Relaxed structures from a DFT study of interstitial O at the 90° Shockley partial in Ge (Fd-3m)

They can include metastable forms and reference structures, such as a clean host or a free molecule. Learned potentials proposed many of the starting structures, and made any amorphous part.

The defect in the dipole's cell (Ge576O), relaxed in r2SCAN:
577
Lattice="19.6782 -19.7375 0.0104 21.9969 19.7375 -0.0297 0 0 16.0607" pbc="T T T"
Ge 20.503 -16.854 0.014
Ge 22.784 -16.017 0.013
Ge 15.732 -13.566 0.012
Ge 22.694 -13.559 0.01
Ge 18.051 -12.737 0.014
Ge 24.973 -12.692 0.007
Ge 11.008 -10.295 0.017
Ge 18.021 -10.27 0.01
Ge 24.948 -10.25 0.003
Ge 20.343 -9.45 0.007
Ge 20.376 -6.988 0.007
Ge 27.27 -6.992 -0.006
Ge 15.734 -6.159 0.002
Ge 22.701 -6.164 0.003
Ge 29.574 -6.182 0.017
Ge 8.613 -6.143 0.009
Ge 15.837 -3.69 0.003
Ge 22.811 -3.702 0.001
Ge 29.615 -3.733 0.032
Ge 3.829 -2.875 0.02
Ge 18.21 -2.88 0.002
Ge 25.147 -2.885 -0.01
Ge 18.527 -0.427 0.01
Ge 1.128 0.417 0.028
Ge 20.863 0.417 -0.008
Ge 35.517 2.817 0.001
Ge 7.672 2.918 -0.005
Ge 21.151 2.871 0.005
Ge 28.159 2.938 0.04
Ge 14.357 3.018 0.017
Ge 23.496 3.706 0.008
Ge 37.82 3.706 -0.006
Ge 16.66 3.763 0.004
Ge 30.65 6.088 0.019
Ge 16.721 6.199 0.006
Ge 23.608 6.168 0.003
Ge 32.996 6.938 -0.009
Ge 19.026 7.007 0
Ge 25.949 6.982 0.009
Ge 12.159 9.456 -0.015
Ge 19.047 9.454 0
Ge 25.981 9.45 0.001
Ge 14.46 10.25 0.021
Ge 21.35 10.284 -0.006
Ge 28.316 10.262 0.011
Ge 21.315 12.741 -0.011
Ge 28.29 12.74 -0.004
Ge 16.72 13.507 -0.019
Ge 23.619 13.568 -0.011
Ge 23.523 16.028 -0.015
Ge 18.895 16.835 -0.018
Ge 31.926 -2.993 0.138
Ge 3.494 -0.412 0.08
Ge 7.95 0.45 0.071
Ge 27.862 0.511 0.106
Ge 30.606 3.586 0.05
Ge 14.436 12.68 0.052
Ge 13.925 0.641 0.275
Ge 32.451 -0.646 0.659
Ge 11.605 0.649 1.304
Ge 34.77 -0.629 1.709
Ge 11.042 3.001 1.841
Ge 12.199 -6.082 1.943
Ge 12.235 -3.577 1.875
Ge 24.345 0.412 1.945
Ge 8.715 7.067 1.937
Ge 17.044 -16.853 2.019
Ge 19.338 -16.014 2.023
Ge 19.234 -13.557 2.018
Ge 26.124 -13.526 1.999
Ge 14.503 -12.795 2.019
Ge 21.537 -12.731 2.015
Ge 14.502 -10.298 2.011
Ge 21.503 -10.274 2.011
Ge 28.377 -10.249 1.981
Ge 16.841 -9.463 2.02
Ge 30.69 -9.494 2
Ge 9.84 -9.433 2.027
Ge 23.806 -9.439 2.012
Ge 30.683 -7.075 2.004
Ge 16.877 -6.983 2.022
Ge 23.834 -6.987 2.011
Ge 9.845 -6.924 2.013
Ge 19.223 -6.169 2.017
Ge 26.144 -6.169 2.004
Ge 5.035 -3.686 2.033
Ge 19.333 -3.701 2.02
Ge 26.233 -3.716 2.01
Ge 35.22 -3.015 2.001
Ge 21.684 -2.873 2.009
Ge 28.54 -2.903 2.049
Ge 7.357 -2.825 2.043
Ge 14.681 -2.817 1.987
Ge 21.971 -0.415 1.998
Ge 17.494 0.422 2.038
Ge 39.368 0.421 1.978
Ge 4.263 2.887 2.014
Ge 17.718 2.878 2.016
Ge 24.645 2.872 2.011
Ge 34.166 3.53 2
Ge 20.039 3.705 2.014
Ge 6.508 3.769 1.98
Ge 13.271 3.897 1.997
Ge 34.157 6.053 1.994
Ge 20.145 6.163 2.008
Ge 27.113 6.181 2.033
Ge 13.299 6.302 2.01
Ge 29.49 6.929 2.044
Ge 15.609 7.031 2.013
Ge 22.464 6.998 2.009
Ge 29.508 9.432 2.018
Ge 15.613 9.457 2.023
Ge 22.499 9.46 2.005
Ge 17.904 10.28 2.007
Ge 24.819 10.286 2.006
Ge 17.866 12.724 2.002
Ge 24.795 12.752 2
Ge 20.153 13.556 1.998
Ge 27.116 13.583 2.003
Ge 20.053 16.007 1.988
Ge 22.331 16.849 1.99
Ge 22.016 19.311 1.998
Ge 32.972 -6.285 2.095
Ge 32.959 -3.862 2.148
Ge 15.179 -0.386 2.084
Ge 28.772 -0.442 2.103
Ge 4.668 0.436 2.087
Ge 31.702 2.761 2.12
Ge 27.014 3.72 2.061
Ge 7.083 -0.354 2.196
Ge 31.087 0.352 2.413
Ge 11.741 -0.357 3.608
Ge 35.764 0.351 3.806
Ge 11.132 -2.765 3.91
Ge 38.176 -0.437 3.925
Ge 9.886 3.854 3.861
Ge 9.872 6.277 3.92
Ge 20.512 -16.849 4.03
Ge 22.79 -16.009 4.031
Ge 15.727 -13.583 4.02
Ge 22.69 -13.558 4.023
Ge 18.047 -12.75 4.023
Ge 24.977 -12.728 4.017
Ge 11.006 -10.302 4.029
Ge 18.022 -10.283 4.021
Ge 24.939 -10.284 4.015
Ge 20.344 -9.46 4.02
Ge 27.232 -9.466 3.997
Ge 13.335 -9.428 4.009
Ge 20.378 -6.998 4.019
Ge 27.235 -7.039 4.009
Ge 13.352 -6.923 3.986
Ge 29.545 -6.308 4.01
Ge 22.697 -6.166 4.018
Ge 8.683 -6.053 4.031
Ge 15.715 -6.131 4.027
Ge 29.572 -3.902 4.024
Ge 36.336 -3.771 4.033
Ge 22.802 -3.708 4.016
Ge 15.791 -3.649 4.034
Ge 8.671 -3.532 4.023
Ge 3.801 -2.886 4.03
Ge 18.187 -2.864 4.029
Ge 25.123 -2.882 4.014
Ge 3.475 -0.422 4.035
Ge 25.341 -0.424 4.004
Ge 1.148 0.426 4.008
Ge 20.87 0.418 4.038
Ge 27.649 0.392 4.048
Ge 35.486 2.822 3.976
Ge 14.293 2.906 3.981
Ge 21.157 2.873 4.022
Ge 7.62 3.017 4.014
Ge 16.606 3.707 4.018
Ge 23.502 3.705 4.018
Ge 37.808 3.685 3.987
Ge 16.7 6.16 4.018
Ge 23.617 6.174 4.014
Ge 32.997 6.925 4.013
Ge 19.008 6.983 4.013
Ge 25.953 7.014 4.03
Ge 12.16 7.07 4.013
Ge 19.038 9.434 4.009
Ge 12.154 9.489 4.018
Ge 25.995 9.485 4.018
Ge 14.468 10.24 4.036
Ge 21.34 10.272 4.013
Ge 28.34 10.301 4.017
Ge 21.307 12.729 4.006
Ge 28.338 12.797 4.006
Ge 16.72 13.523 4.019
Ge 23.608 13.557 4.005
Ge 23.504 16.014 3.997
Ge 18.902 16.848 3.993
Ge 18.5 -0.411 4.088
Ge 14.036 0.444 4.063
Ge 28.154 2.826 4.069
Ge 30.642 6.083 4.085
Ge 14.452 12.661 4.066
Ge 31.802 -3.009 4.169
Ge 30.604 3.577 4.157
Ge 8.049 0.628 4.3
Ge 31.251 -0.654 4.71
Ge 10.358 0.639 5.341
Ge 28.945 -0.644 5.799
Ge 34.911 -0.451 5.932
Ge 39.349 0.41 5.935
Ge 10.92 2.981 5.87
Ge 17.016 -16.863 6.03
Ge 19.319 -16.028 6.035
Ge 19.223 -13.567 6.034
Ge 26.122 -13.511 6.039
Ge 14.553 -12.741 6.028
Ge 21.528 -12.742 6.033
Ge 14.527 -10.263 6.014
Ge 21.493 -10.285 6.03
Ge 28.386 -10.26 5.999
Ge 23.796 -9.458 6.022
Ge 30.686 -9.465 6.034
Ge 9.837 -9.442 6.038
Ge 16.861 -9.447 6.026
Ge 16.892 -6.978 6.023
Ge 23.818 -7.01 6.025
Ge 30.683 -7.044 6.04
Ge 9.844 -6.936 6.035
Ge 19.234 -6.167 6.025
Ge 26.124 -6.204 6.017
Ge 12.193 -6.09 6.01
Ge 26.187 -3.767 6.023
Ge 5.016 -3.708 6.028
Ge 19.343 -3.706 6.025
Ge 12.222 -3.587 5.985
Ge 28.491 -3.023 6.01
Ge 21.689 -2.873 6.025
Ge 35.174 -2.922 6.018
Ge 7.318 -2.821 6.02
Ge 21.975 -0.42 6.042
Ge 24.304 0.427 6.025
Ge 4.268 2.9 6.028
Ge 17.702 2.872 6.031
Ge 24.63 2.88 6.033
Ge 13.231 3.739 5.997
Ge 20.032 3.699 6.026
Ge 27 3.701 6.048
Ge 34.315 3.664 6.024
Ge 6.518 3.792 6.043
Ge 34.231 6.141 6.015
Ge 13.267 6.184 6.003
Ge 20.14 6.161 6.023
Ge 27.105 6.17 6.036
Ge 8.732 7.045 5.955
Ge 15.575 6.982 6.025
Ge 22.463 6.988 6.022
Ge 15.598 9.42 6.037
Ge 22.497 9.451 6.019
Ge 29.497 9.456 6.032
Ge 17.897 10.246 6.017
Ge 24.815 10.281 6.025
Ge 17.872 12.688 6.01
Ge 24.786 12.744 6.015
Ge 20.15 13.557 6.011
Ge 27.107 13.565 6.013
Ge 20.062 16.015 6.003
Ge 22.342 16.854 6.005
Ge 22.037 19.32 5.978
Ge 32.983 -6.275 6.078
Ge 32.96 -3.854 6.123
Ge 14.635 -2.815 6.068
Ge 6.802 -0.384 6.129
Ge 4.499 0.433 6.067
Ge 17.32 0.428 6.098
Ge 31.992 2.799 6.138
Ge 29.463 6.968 6.057
Ge 14.894 -0.347 6.204
Ge 32.636 0.385 6.404
Ge 10.228 -0.39 7.62
Ge 10.852 -2.802 7.916
Ge 27.947 0.347 7.859
Ge 36.044 0.379 7.916
Ge 9.888 3.84 7.911
Ge 20.502 -16.855 8.045
Ge 22.783 -16.017 8.044
Ge 15.735 -13.564 8.042
Ge 22.694 -13.56 8.04
Ge 18.053 -12.736 8.044
Ge 24.973 -12.694 8.037
Ge 11.008 -10.295 8.047
Ge 18.022 -10.269 8.04
Ge 24.948 -10.252 8.033
Ge 13.345 -9.454 8.025
Ge 20.344 -9.45 8.038
Ge 27.25 -9.436 8.007
Ge 13.378 -6.966 8.001
Ge 20.376 -6.987 8.039
Ge 27.272 -6.997 8.023
Ge 15.733 -6.159 8.033
Ge 22.701 -6.163 8.034
Ge 29.58 -6.201 8.044
Ge 8.613 -6.143 8.04
Ge 36.334 -3.799 7.996
Ge 8.529 -3.666 8.028
Ge 15.835 -3.69 8.034
Ge 22.808 -3.701 8.036
Ge 18.207 -2.879 8.034
Ge 25.14 -2.876 8.027
Ge 18.518 -0.426 8.043
Ge 25.519 -0.43 7.96
Ge 38.346 -0.436 7.981
Ge 20.85 0.42 8.027
Ge 28.208 2.816 8.005
Ge 35.527 2.818 8.031
Ge 7.671 2.917 8.025
Ge 21.149 2.872 8.037
Ge 14.355 3.019 8.048
Ge 23.496 3.706 8.04
Ge 37.827 3.707 8.024
Ge 16.658 3.763 8.036
Ge 30.65 6.091 8.045
Ge 16.72 6.199 8.036
Ge 23.607 6.168 8.035
Ge 9.865 6.261 7.964
Ge 32.999 6.936 8.02
Ge 12.165 7.03 8.005
Ge 19.024 7.008 8.031
Ge 25.947 6.983 8.044
Ge 12.162 9.448 8.01
Ge 19.046 9.455 8.031
Ge 25.98 9.451 8.035
Ge 14.464 10.239 8.043
Ge 21.348 10.285 8.025
Ge 28.315 10.263 8.043
Ge 21.314 12.742 8.02
Ge 28.29 12.741 8.027
Ge 16.725 13.503 8.007
Ge 23.617 13.572 8.022
Ge 23.522 16.031 8.017
Ge 18.902 16.835 8.007
Ge 29.619 -3.756 8.051
Ge 3.829 -2.875 8.051
Ge 3.492 -0.412 8.111
Ge 1.125 0.416 8.06
Ge 7.949 0.449 8.102
Ge 30.622 3.589 8.069
Ge 14.444 12.666 8.068
Ge 31.932 -3.001 8.163
Ge 13.924 0.641 8.306
Ge 32.502 -0.655 8.656
Ge 11.604 0.648 9.335
Ge 34.794 -0.64 9.739
Ge 12.234 -3.577 9.905
Ge 11.041 3.001 9.872
Ge 19.234 -13.557 10.049
Ge 26.123 -13.528 10.029
Ge 14.505 -12.794 10.049
Ge 21.537 -12.731 10.046
Ge 14.502 -10.297 10.041
Ge 21.504 -10.274 10.042
Ge 28.377 -10.253 10.01
Ge 30.694 -9.51 10.025
Ge 23.807 -9.439 10.042
Ge 30.693 -7.096 10.026
Ge 23.837 -6.987 10.04
Ge 9.845 -6.926 10.043
Ge 19.222 -6.17 10.048
Ge 26.148 -6.17 10.031
Ge 12.199 -6.083 9.974
Ge 26.246 -3.715 10.033
Ge 35.239 -3.027 10.024
Ge 21.679 -2.874 10.04
Ge 14.679 -2.817 10.018
Ge 21.968 -0.419 10.024
Ge 28.817 -0.445 9.97
Ge 24.341 0.408 9.972
Ge 39.365 0.42 10.015
Ge 4.262 2.886 10.045
Ge 17.716 2.88 10.048
Ge 24.658 2.862 10.033
Ge 34.177 3.533 10.028
Ge 27.053 3.649 10.041
Ge 20.037 3.707 10.045
Ge 6.507 3.768 10.01
Ge 13.27 3.897 10.029
Ge 27.127 6.132 10.036
Ge 34.161 6.055 10.023
Ge 20.144 6.164 10.039
Ge 13.298 6.302 10.041
Ge 15.608 7.032 10.044
Ge 22.463 6.998 10.04
Ge 8.715 7.064 9.966
Ge 29.507 9.427 10.047
Ge 22.498 9.46 10.036
Ge 17.903 10.28 10.038
Ge 24.818 10.287 10.037
Ge 17.866 12.724 10.033
Ge 24.793 12.753 10.032
Ge 20.152 13.557 10.029
Ge 27.115 13.583 10.034
Ge 20.052 16.007 10.019
Ge 22.329 16.85 10.022
Ge 22.014 19.311 10.032
Ge 17.043 -16.854 10.053
Ge 19.338 -16.014 10.055
Ge 16.841 -9.463 10.05
Ge 9.839 -9.437 10.057
Ge 16.876 -6.983 10.052
Ge 32.985 -6.315 10.108
Ge 32.99 -3.903 10.147
Ge 5.033 -3.686 10.064
Ge 19.329 -3.703 10.052
Ge 28.562 -2.914 10.067
Ge 7.356 -2.825 10.074
Ge 15.176 -0.385 10.117
Ge 4.667 0.435 10.118
Ge 17.489 0.423 10.072
Ge 31.719 2.767 10.137
Ge 29.491 6.922 10.071
Ge 15.612 9.458 10.053
Ge 7.083 -0.355 10.227
Ge 31.13 0.352 10.363
Ge 11.741 -0.357 11.639
Ge 11.131 -2.765 11.941
Ge 35.75 0.346 11.85
Ge 27.667 0.401 11.931
Ge 9.885 3.854 11.893
Ge 24.977 -12.729 12.047
Ge 24.939 -10.286 12.045
Ge 20.343 -9.461 12.05
Ge 27.232 -9.47 12.026
Ge 13.335 -9.429 12.04
Ge 20.378 -6.999 12.049
Ge 27.237 -7.044 12.036
Ge 13.352 -6.924 12.016
Ge 29.552 -6.333 12.027
Ge 22.699 -6.167 12.046
Ge 29.6 -3.935 12.032
Ge 22.805 -3.709 12.043
Ge 25.129 -2.887 12.033
Ge 25.359 -0.43 12.013
Ge 38.169 -0.439 11.962
Ge 1.147 0.426 12.041
Ge 35.479 2.819 12.013
Ge 14.292 2.907 12.013
Ge 21.163 2.872 12.048
Ge 7.62 3.017 12.045
Ge 23.511 3.702 12.039
Ge 37.803 3.682 12.02
Ge 23.62 6.17 12.04
Ge 9.872 6.277 11.951
Ge 32.998 6.923 12.043
Ge 19.007 6.984 12.045
Ge 25.964 6.988 12.038
Ge 12.159 7.071 12.046
Ge 19.036 9.436 12.041
Ge 26 9.466 12.037
Ge 21.338 10.272 12.044
Ge 28.341 10.296 12.045
Ge 21.305 12.73 12.038
Ge 28.338 12.793 12.036
Ge 23.607 13.557 12.037
Ge 23.502 16.014 12.029
Ge 18.902 16.848 12.025
Ge 20.511 -16.85 12.062
Ge 22.79 -16.009 12.062
Ge 15.724 -13.586 12.052
Ge 22.689 -13.559 12.054
Ge 18.046 -12.752 12.054
Ge 11.007 -10.304 12.059
Ge 18.021 -10.284 12.052
Ge 8.683 -6.055 12.062
Ge 15.714 -6.131 12.057
Ge 36.337 -3.774 12.068
Ge 15.79 -3.649 12.065
Ge 8.67 -3.533 12.054
Ge 3.799 -2.886 12.061
Ge 18.185 -2.864 12.06
Ge 3.474 -0.422 12.067
Ge 18.501 -0.411 12.118
Ge 14.034 0.445 12.096
Ge 20.873 0.417 12.066
Ge 28.171 2.823 12.091
Ge 16.605 3.71 12.05
Ge 30.645 6.078 12.111
Ge 16.698 6.163 12.051
Ge 12.153 9.489 12.052
Ge 14.468 10.239 12.069
Ge 14.452 12.659 12.099
Ge 16.72 13.521 12.051
Ge 31.854 -3.075 12.155
Ge 30.613 3.571 12.178
Ge 8.049 0.628 12.33
Ge 31.359 -0.722 12.584
Ge 10.358 0.64 13.372
Ge 29.077 -0.773 13.497
Ge 10.92 2.981 13.901
Ge 14.524 -10.267 14.045
Ge 28.385 -10.259 14.03
Ge 26.124 -6.208 14.045
Ge 12.193 -6.091 14.04
Ge 26.193 -3.773 14.039
Ge 12.222 -3.588 14.016
Ge 28.508 -3.068 14.019
Ge 7.318 -2.822 14.05
Ge 34.875 -0.45 13.976
Ge 24.323 0.425 14.039
Ge 39.343 0.409 13.969
Ge 13.231 3.741 14.029
Ge 34.223 6.132 14.047
Ge 13.266 6.187 14.037
Ge 8.732 7.046 13.987
Ge 22.466 6.986 14.049
Ge 22.498 9.449 14.048
Ge 17.895 10.247 14.05
Ge 24.819 10.271 14.047
Ge 17.869 12.689 14.044
Ge 24.788 12.737 14.041
Ge 20.147 13.557 14.043
Ge 27.108 13.563 14.042
Ge 20.058 16.015 14.038
Ge 22.338 16.854 14.038
Ge 22.034 19.32 14.011
Ge 17.014 -16.864 14.062
Ge 19.317 -16.029 14.067
Ge 19.222 -13.568 14.065
Ge 26.122 -13.51 14.069
Ge 14.547 -12.747 14.059
Ge 21.527 -12.743 14.063
Ge 21.492 -10.286 14.061
Ge 23.796 -9.459 14.052
Ge 30.684 -9.461 14.068
Ge 9.838 -9.443 14.068
Ge 16.859 -9.449 14.056
Ge 16.891 -6.979 14.053
Ge 23.818 -7.012 14.054
Ge 30.679 -7.039 14.074
Ge 9.844 -6.938 14.065
Ge 32.982 -6.277 14.114
Ge 19.234 -6.168 14.055
Ge 5.016 -3.709 14.058
Ge 19.345 -3.706 14.054
Ge 21.693 -2.874 14.052
Ge 35.175 -2.918 14.052
Ge 14.635 -2.815 14.099
Ge 21.989 -0.421 14.063
Ge 4.5 0.433 14.097
Ge 17.323 0.428 14.128
Ge 4.269 2.9 14.059
Ge 17.705 2.872 14.06
Ge 24.63 2.88 14.059
Ge 20.036 3.698 14.053
Ge 26.997 3.697 14.07
Ge 34.292 3.651 14.058
Ge 6.519 3.793 14.073
Ge 20.142 6.16 14.052
Ge 27.108 6.165 14.057
Ge 15.574 6.987 14.059
Ge 29.467 6.962 14.087
Ge 15.595 9.426 14.074
Ge 29.498 9.451 14.061
Ge 32.967 -3.859 14.16
Ge 6.803 -0.384 14.159
Ge 14.896 -0.347 14.234
Ge 31.964 2.777 14.17
Ge 32.571 0.356 14.425
O 29.211 0.146 15.024
Ge 10.228 -0.39 15.651
Ge 10.852 -2.802 15.946
Ge 36.028 0.379 15.948
Ge 9.888 3.841 15.942
Ge 27.249 -9.432 16.038
Ge 13.379 -6.965 16.031
Ge 36.324 -3.795 16.036
Ge 25.51 -0.437 15.987
Ge 38.334 -0.436 16.012
Ge 9.864 6.263 15.996
Ge 12.163 7.036 16.039
Ge 13.345 -9.454 16.055
Ge 8.529 -3.667 16.058
